Relaxed structures: R-3m PdCoO2(0001) on P63mc AlN(11-20)

4 cells of PdCoO2(0001) on 1 of AlN(11-20), with [10-10] along [0001]; the film is strained by +1.9% and −4.7% in the plane and +0.8% along its normal. The learned potential PET-MAD placed the film on the substrate, for up to three pairs of terminations. DFT then relaxed up to 6 Å on each side of the interface, with the rest of the substrate held and the rest of the film rigid, and the same atoms of each slab alone.

The interface (24 Al, 8 Co, 24 N, 16 O and 8 Pd atoms), relaxed in r2SCAN+rVV10:
80
Lattice="4.9718 0 0 0 5.3721 0 0 0 43.2" pbc="T T F"
N 3.107 0.896 7.151
N 0.623 4.478 7.152
Al 4.869 0.734 7.323
Al 2.385 4.64 7.319
Al 2.488 1.804 8.634
Al 0.001 3.568 8.633
N 0.591 1.79 8.672
N 3.077 3.582 8.67
N 3.063 0.905 10.227
Al 4.963 0.891 10.246
N 0.577 4.468 10.227
Al 2.478 4.482 10.245
N 0.582 1.79 11.78
Al 2.478 1.794 11.782
N 3.068 3.582 11.779
Al 4.963 3.579 11.781
N 3.066 0.895 13.328
Al 4.963 0.895 13.328
N 0.58 4.477 13.328
Al 2.478 4.477 13.328
N 0.58 1.791 14.879
Al 2.478 1.791 14.879
N 3.066 3.581 14.879
Al 4.963 3.581 14.879
N 3.066 0.895 16.43
Al 4.963 0.895 16.43
N 0.58 4.477 16.43
Al 2.478 4.477 16.43
N 0.58 1.791 17.981
Al 2.478 1.791 17.981
N 3.066 3.581 17.981
Al 4.963 3.581 17.981
N 3.068 0.894 19.527
Al 4.965 0.896 19.535
N 0.582 4.477 19.528
Al 2.479 4.476 19.535
N 0.584 1.791 21.09
Al 2.479 1.793 21.072
N 3.069 3.581 21.09
Al 4.965 3.579 21.072
N 3.087 0.874 22.601
N 0.601 4.497 22.601
Al 4.965 0.89 22.655
Al 2.479 4.482 22.655
N 0.641 1.843 24.121
Al 2.487 1.788 24.101
N 3.127 3.529 24.121
Al 0.001 3.584 24.101
Pd 3.115 0.713 26.157
Pd 0.593 1.914 26.196
Pd 3.079 3.457 26.197
Pd 0.629 4.658 26.157
O 3.087 0.662 28.33
O 0.599 2.006 28.255
O 3.085 3.363 28.255
O 0.601 4.708 28.331
Co 1.463 0.673 29.276
Co 3.941 2.017 29.255
Co 1.456 3.353 29.255
Co 3.949 4.697 29.276
O 4.797 0.68 30.248
O 2.327 2.022 30.244
O 4.813 3.348 30.244
O 2.311 4.69 30.248
Pd 4.794 0.672 32.239
Pd 2.308 2.015 32.239
Pd 4.794 3.358 32.239
Pd 2.308 4.701 32.239
O 4.783 0.674 34.205
O 2.297 2.017 34.205
O 4.783 3.36 34.205
O 2.297 4.703 34.205
Co 3.159 0.675 35.213
Co 0.673 2.018 35.213
Co 3.159 3.361 35.213
Co 0.673 4.704 35.213
O 1.522 0.676 36.103
O 4.008 2.019 36.103
O 1.522 3.362 36.103
O 4.008 4.705 36.103

The strained slab of R-3m PdCoO2(0001) alone (8 Co, 16 O and 8 Pd atoms), relaxed in r2SCAN+rVV10:
32
Lattice="4.9718 0 0 0 5.3721 0 0 0 23.04" pbc="T T F"
Pd 3.143 0.67 6.575
Pd 0.658 2.013 6.575
Pd 3.143 3.356 6.575
Pd 0.658 4.699 6.575
O 3.101 0.668 8.628
O 0.615 2.011 8.628
O 3.101 3.354 8.628
O 0.615 4.697 8.628
Co 1.474 0.667 9.604
Co 3.96 2.011 9.604
Co 1.474 3.354 9.604
Co 3.96 4.697 9.604
O 4.819 0.668 10.585
O 2.333 2.011 10.585
O 4.819 3.354 10.585
O 2.333 4.697 10.585
Pd 4.809 0.669 12.588
Pd 2.324 2.012 12.588
Pd 4.809 3.355 12.588
Pd 2.324 4.698 12.588
O 4.798 0.672 14.554
O 2.313 2.015 14.554
O 4.798 3.358 14.554
O 2.313 4.701 14.554
Co 3.175 0.673 15.562
Co 0.689 2.016 15.562
Co 3.175 3.359 15.562
Co 0.689 4.702 15.562
O 1.538 0.674 16.452
O 4.024 2.017 16.452
O 1.538 3.36 16.452
O 4.024 4.703 16.452
